Relaxed structures: I-42d CuAlS2(101) on Pm-3m LaAlO3(110)

2 cells of CuAlS2(101) on 3 of LaAlO3(110), with [010] along [1-10]; the film is strained by +1.2% and −3.2% in the plane and +0.8% along its normal. The learned potential PET-MAD placed the film on the substrate, for up to three pairs of terminations. DFT then relaxed up to 6 Å on each side of the interface, with the rest of the substrate held and the rest of the film rigid, and the same atoms of each slab alone.

The interface (37 Al, 16 Cu, 21 La, 63 O and 32 S atoms), relaxed in r2SCAN+rVV10:
169
Lattice="0 5.3384 0 -11.3245 0 0 0 0 50.4" pbc="T T F"
O -9.436 4.324 6.59
O -5.662 4.324 6.59
O -1.887 4.324 6.59
O -7.549 2.528 7.491
O -3.774 2.528 7.491
O 0.001 2.528 7.491
La -7.549 5.275 7.555
La -3.774 5.275 7.555
La 0.001 5.275 7.555
Al -9.435 2.824 7.664
Al -5.661 2.824 7.664
Al -1.886 2.824 7.664
O -9.435 1.278 8.799
O -5.661 1.278 8.799
O -1.886 1.278 8.799
O -9.437 3.895 9.116
O -5.662 3.895 9.116
O -1.887 3.895 9.116
Al -9.436 0.003 10.274
O -7.549 0.019 10.274
Al -5.661 0.003 10.274
O -3.774 0.019 10.274
Al -1.886 0.003 10.274
O 0 0.019 10.274
La -7.551 2.647 10.3
La -3.777 2.647 10.3
La -0.002 2.647 10.3
O -9.436 1.38 11.568
O -5.662 1.38 11.568
O -1.887 1.38 11.568
O -9.435 4.064 11.682
O -5.66 4.064 11.682
O -1.885 4.064 11.682
La -7.55 0 12.95
La -3.775 0 12.95
La 0 0 12.95
Al -9.437 2.669 12.95
O -7.55 2.669 12.95
Al -5.662 2.669 12.95
O -3.775 2.669 12.95
Al -1.887 2.669 12.95
O 0 2.669 12.95
O -9.437 1.335 14.285
O -5.662 1.335 14.285
O -1.887 1.335 14.285
O -9.437 4.004 14.285
O -5.662 4.004 14.285
O -1.887 4.004 14.285
Al -9.437 0 15.619
O -7.55 0 15.619
Al -5.662 0 15.619
O -3.775 0 15.619
Al -1.887 0 15.619
O 0 0 15.619
La -7.55 2.669 15.619
La -3.775 2.669 15.619
La 0 2.669 15.619
O -9.437 1.335 16.954
O -5.662 1.335 16.954
O -1.887 1.335 16.954
O -9.437 4.004 16.954
O -5.662 4.004 16.954
O -1.887 4.004 16.954
La -7.55 0 18.289
La -3.775 0 18.289
La 0 0 18.289
Al -9.437 2.669 18.289
O -7.55 2.669 18.289
Al -5.662 2.669 18.289
O -3.775 2.669 18.289
Al -1.887 2.669 18.289
O 0 2.669 18.289
O -5.689 4.114 19.509
O -1.885 1.265 19.577
O -9.413 4.04 19.6
O -9.471 1.369 19.666
O -5.632 1.418 19.717
O -1.883 3.921 19.726
La -7.544 2.675 20.91
Al -9.454 0.011 20.96
Al -1.89 0.001 20.992
O -7.548 0.066 20.978
La -3.763 2.64 20.987
La -0.018 2.661 20.968
Al -5.639 5.316 20.958
O -3.751 5.293 20.971
O -0.019 5.315 20.952
O -5.662 3.807 22.032
O -1.862 1.414 22.227
O -9.485 4.016 22.239
O -9.533 1.271 22.41
O -5.548 1.17 22.49
O -1.837 4.114 22.578
O -7.567 2.526 23.347
Al -9.42 2.774 23.506
La -7.525 0 23.61
O -11.283 2.59 23.628
O -3.771 2.718 23.634
Al -5.685 2.763 23.568
La -11.323 0.032 23.658
Al -1.892 2.55 23.676
La -3.871 5.265 23.741
O -5.804 4.291 24.518
O -1.999 1.162 24.901
O -9.058 3.88 24.934
S -6.408 1.708 25.831
S -0.903 4.05 25.979
Al -8.227 3.076 26.279
Al -2.156 0.467 26.524
S -9.807 1.528 26.797
S -3.991 4.538 26.871
Al -5.795 0.335 27.503
Al -0.064 2.861 27.656
S -7.514 4.307 28.043
S -1.824 1.682 28.326
Cu -3.609 3.099 28.636
Cu -9.203 0.377 28.675
S -5.282 1.634 29.291
S -10.868 4.265 29.332
Cu -6.99 3.039 29.888
Cu -1.291 0.229 29.997
S -8.696 1.634 30.521
S -3.078 4.297 30.542
Al -4.76 0.351 31.078
Al -10.389 2.979 31.113
S -0.801 1.677 31.703
S -6.463 4.346 31.703
Al -8.176 0.334 32.299
Al -2.514 3.003 32.299
S -4.214 1.648 32.846
S -9.877 4.317 32.846
Cu -0.265 0.354 33.488
Cu -5.927 3.023 33.488
S -7.634 1.615 34.074
S -1.972 4.284 34.074
Cu -3.664 0.372 34.662
Cu -9.326 3.041 34.662
S -11.027 1.642 35.292
S -5.365 4.311 35.292
Al -7.06 0.335 35.841
Al -1.398 3.004 35.841
S -3.103 1.677 36.45
S -8.765 4.346 36.45
Al -10.478 0.334 37.047
Al -4.816 3.003 37.047
S -6.517 1.648 37.594
S -0.854 4.317 37.594
Cu -2.567 0.354 38.235
Cu -8.23 3.023 38.235
S -9.936 1.615 38.821
S -4.274 4.284 38.821
Cu -5.976 0.364 39.41
Cu -0.314 3.033 39.41
S -2.03 1.643 40.033
S -7.693 4.312 40.033
Al -9.395 0.319 40.583
Al -3.732 2.988 40.583
S -5.494 1.719 41.189
S -11.157 4.388 41.189
Al -1.504 0.426 41.903
Al -7.166 3.095 41.903
S -8.987 1.764 42.282
S -3.324 4.433 42.282
Cu -5.387 0.014 42.622
Cu -11.049 2.683 42.622
Cu -7.888 0.221 43.245
Cu -2.226 2.891 43.245
S -0.964 1.318 43.864
S -6.626 3.987 43.864

The strained slab of I-42d CuAlS2(101) alone (16 Al, 16 Cu and 32 S atoms), relaxed in r2SCAN+rVV10:
64
Lattice="0 5.3384 0 -11.3245 0 0 0 0 32" pbc="T T F"
S -6.281 1.656 6.954
S -0.619 4.326 6.954
S -9.786 1.606 7.953
S -4.124 4.275 7.954
Al -7.845 2.593 8.092
Al -2.183 5.263 8.092
Al -5.72 0.331 8.62
Al -0.058 3.001 8.62
S -1.841 1.732 9.309
S -7.504 4.401 9.309
Cu -9.271 0.432 9.839
Cu -3.609 3.101 9.84
S -5.248 1.589 10.465
S -10.91 4.258 10.465
Cu -1.313 0.322 11.015
Cu -6.975 2.991 11.014
S -8.707 1.637 11.705
S -3.045 4.306 11.705
Al -4.761 0.309 12.249
Al -10.424 2.978 12.249
S -0.811 1.649 12.856
S -6.473 4.318 12.856
Al -8.186 0.306 13.453
Al -2.524 2.975 13.453
S -4.224 1.62 14
S -9.887 4.289 14
Cu -0.275 0.326 14.641
Cu -5.938 2.996 14.641
S -7.644 1.587 15.227
S -1.982 4.256 15.227
Cu -3.674 0.344 15.815
Cu -9.336 3.013 15.815
S -11.037 1.614 16.445
S -5.375 4.283 16.445
Al -7.071 0.307 16.994
Al -1.408 2.976 16.994
S -3.113 1.649 17.604
S -8.775 4.318 17.604
Al -10.489 0.306 18.2
Al -4.826 2.975 18.2
S -6.527 1.62 18.747
S -0.865 4.289 18.747
Cu -2.578 0.326 19.389
Cu -8.24 2.996 19.389
S -9.946 1.587 19.974
S -4.284 4.256 19.974
Cu -5.986 0.336 20.564
Cu -0.324 3.005 20.564
S -2.041 1.615 21.186
S -7.703 4.284 21.186
Al -9.405 0.291 21.737
Al -3.743 2.96 21.737
S -5.505 1.691 22.343
S -11.167 4.361 22.343
Al -1.514 0.398 23.057
Al -7.177 3.067 23.057
S -8.997 1.736 23.436
S -3.335 4.405 23.436
Cu -11.06 2.655 23.776
Cu -5.397 5.324 23.776
Cu -7.899 0.194 24.399
Cu -2.236 2.863 24.399
S -0.974 1.29 25.018
S -6.636 3.959 25.018

The interface (37 Al, 16 Cu, 21 La, 63 O and 32 S atoms), relaxed in r2SCAN+rVV10:
169
Lattice="0 5.3384 0 -11.3245 0 0 0 0 51.2" pbc="T T F"
O -9.436 4.324 6.711
O -5.662 4.324 6.711
O -1.887 4.324 6.711
O -7.549 2.528 7.611
O -3.774 2.528 7.611
O 0.001 2.528 7.611
La -7.549 5.275 7.675
La -3.774 5.275 7.675
La 0.001 5.275 7.675
Al -9.435 2.824 7.785
Al -5.661 2.824 7.785
Al -1.886 2.824 7.785
O -9.435 1.278 8.919
O -5.661 1.278 8.919
O -1.886 1.278 8.919
O -9.437 3.895 9.237
O -5.662 3.895 9.237
O -1.887 3.895 9.237
Al -9.436 0.003 10.394
O -7.549 0.019 10.395
Al -5.661 0.003 10.394
O -3.774 0.019 10.395
Al -1.886 0.003 10.394
O 0 0.019 10.395
La -7.551 2.647 10.421
La -3.777 2.647 10.421
La -0.002 2.647 10.421
O -9.436 1.38 11.688
O -5.662 1.38 11.688
O -1.887 1.38 11.688
O -9.435 4.064 11.803
O -5.66 4.064 11.803
O -1.885 4.064 11.803
La -7.55 0 13.071
La -3.775 0 13.071
La 0 0 13.071
Al -9.437 2.669 13.071
O -7.55 2.669 13.071
Al -5.662 2.669 13.071
O -3.775 2.669 13.071
Al -1.887 2.669 13.071
O 0 2.669 13.071
O -9.437 1.335 14.406
O -5.662 1.335 14.406
O -1.887 1.335 14.406
O -9.437 4.004 14.406
O -5.662 4.004 14.406
O -1.887 4.004 14.406
Al -9.437 0 15.74
O -7.55 0 15.74
Al -5.662 0 15.74
O -3.775 0 15.74
Al -1.887 0 15.74
O 0 0 15.74
La -7.55 2.669 15.74
La -3.775 2.669 15.74
La 0 2.669 15.74
O -9.437 1.335 17.075
O -5.662 1.335 17.075
O -1.887 1.335 17.075
O -9.437 4.004 17.075
O -5.662 4.004 17.075
O -1.887 4.004 17.075
La -7.55 0 18.409
La -3.775 0 18.409
La 0 0 18.409
Al -9.437 2.669 18.409
O -7.55 2.669 18.409
Al -5.662 2.669 18.409
O -3.775 2.669 18.409
Al -1.887 2.669 18.409
O 0 2.669 18.409
O -1.899 4.1 19.645
O -9.425 4.064 19.69
O -5.66 4.053 19.707
O -9.416 1.391 19.819
O -5.674 1.375 19.804
O -1.894 1.415 19.826
O -11.323 0.03 21.052
O -7.554 0.013 21.132
Al -5.663 0.004 21.103
O -3.767 0.043 21.103
La -11.318 2.643 21.068
La -7.539 2.66 21.081
La -3.788 2.657 21.058
Al -9.451 5.337 21.103
Al -1.868 5.334 21.081
O -1.877 3.837 22.175
O -9.471 3.911 22.277
O -5.639 3.921 22.299
O -9.466 1.247 22.617
O -1.835 1.22 22.621
O -5.672 1.277 22.571
O -7.546 2.575 23.732
Al -9.424 2.798 23.67
Al -5.652 2.803 23.739
Al -1.896 2.812 23.654
O -3.768 2.526 23.789
La -7.526 5.325 23.808
La -3.762 5.326 23.761
O 0 2.581 23.879
La -0.024 5.288 23.952
O -1.969 4.291 24.675
O -9.325 4.2 24.849
O -5.653 4.314 24.807
S -6.034 1.869 26.541
Cu -9.768 3.401 26.55
Cu -5.327 5.117 26.555
S -0.275 4.71 26.89
Cu -7.438 0.634 27.769
Cu -1.772 3.421 27.838
S -9.343 1.845 28.024
S -3.776 4.407 27.98
Al -5.447 2.948 28.425
Al -11.061 0.491 28.643
S -1.511 1.746 29.241
S -7.107 4.33 29.19
Al -3.255 0.404 29.752
Al -8.883 3.129 29.822
S -4.923 1.791 30.306
S -10.566 4.482 30.389
Cu -6.631 0.409 30.927
Cu -0.998 3.129 30.977
S -8.341 1.817 31.571
S -2.713 4.508 31.564
Cu -10.081 0.419 32.155
Cu -4.419 3.088 32.155
S -0.457 1.818 32.785
S -6.119 4.487 32.785
Al -2.153 0.456 33.335
Al -7.815 3.125 33.335
S -3.858 1.783 33.944
S -9.52 4.453 33.944
Al -5.571 0.457 34.541
Al -11.233 3.126 34.541
S -7.271 1.812 35.087
S -1.609 4.481 35.087
Cu -8.984 0.436 35.729
Cu -3.322 3.106 35.729
S -10.691 1.845 36.315
S -5.029 4.514 36.315
Cu -1.059 0.419 36.903
Cu -6.721 3.088 36.903
S -2.76 1.818 37.533
S -8.422 4.487 37.533
Al -4.455 0.456 38.082
Al -10.117 3.125 38.082
S -6.16 1.783 38.691
S -0.498 4.453 38.691
Al -7.873 0.457 39.288
Al -2.211 3.126 39.288
S -9.593 1.793 39.825
S -3.93 4.462 39.825
Cu 0 0.474 40.539
Cu -5.663 3.143 40.539
S -1.75 1.834 41.065
S -7.412 4.503 41.065
Cu -3.384 0.293 41.702
Cu -9.046 2.962 41.702
S -5.133 1.694 42.208
S -10.795 4.364 42.208
Al -6.92 0.434 42.9
Al -1.258 3.104 42.9
Al -10.461 0.849 43.401
Al -4.799 3.518 43.401
S -8.517 1.818 43.593
S -2.855 4.487 43.593
S -0.699 1.765 44.553
S -6.361 4.435 44.553

The strained slab of I-42d CuAlS2(101) alone (16 Al, 16 Cu and 32 S atoms), relaxed in r2SCAN+rVV10:
64
Lattice="0 5.3384 0 -11.3245 0 0 0 0 32" pbc="T T F"
S -6.011 2.169 6.984
S -0.348 4.838 6.984
Cu -4.729 0.592 7.547
Cu -10.391 3.261 7.547
Cu -7.238 0.774 8.22
Cu -1.575 3.444 8.221
S -9.298 1.73 8.551
S -3.636 4.4 8.551
Al -11.104 0.387 8.938
Al -5.441 3.056 8.938
S -1.452 1.754 9.656
S -7.114 4.423 9.656
Al -3.212 0.482 10.272
Al -8.875 3.151 10.272
S -4.904 1.848 10.803
S -10.566 4.517 10.803
Cu -6.62 0.464 11.413
Cu -0.958 3.134 11.413
S -8.329 1.865 12.038
S -2.667 4.535 12.038
Cu -10.059 0.456 12.618
Cu -4.396 3.125 12.618
S -0.435 1.855 13.248
S -6.097 4.524 13.248
Al -2.131 0.493 13.797
Al -7.793 3.162 13.797
S -3.836 1.82 14.406
S -9.498 4.49 14.406
Al -5.549 0.494 15.003
Al -11.211 3.163 15.003
S -7.249 1.849 15.55
S -1.587 4.518 15.55
Cu -8.962 0.473 16.191
Cu -3.3 3.143 16.191
S -10.669 1.882 16.777
S -5.006 4.551 16.777
Cu -1.037 0.456 17.365
Cu -6.699 3.125 17.365
S -2.738 1.855 17.995
S -8.4 4.524 17.995
Al -4.433 0.493 18.544
Al -10.095 3.162 18.544
S -6.138 1.82 19.154
S -0.476 4.49 19.154
Al -7.851 0.494 19.75
Al -2.189 3.163 19.75
S -9.57 1.83 20.287
S -3.908 4.499 20.287
Cu -11.303 0.51 21.002
Cu -5.641 3.18 21.002
S -1.728 1.871 21.527
S -7.39 4.54 21.527
Cu -3.362 0.33 22.164
Cu -9.024 2.999 22.164
S -5.111 1.731 22.67
S -10.773 4.4 22.67
Al -6.898 0.471 23.362
Al -1.236 3.141 23.362
Al -10.439 0.885 23.863
Al -4.777 3.555 23.863
S -8.495 1.855 24.055
S -2.833 4.524 24.055
S -0.677 1.802 25.015
S -6.339 4.471 25.015
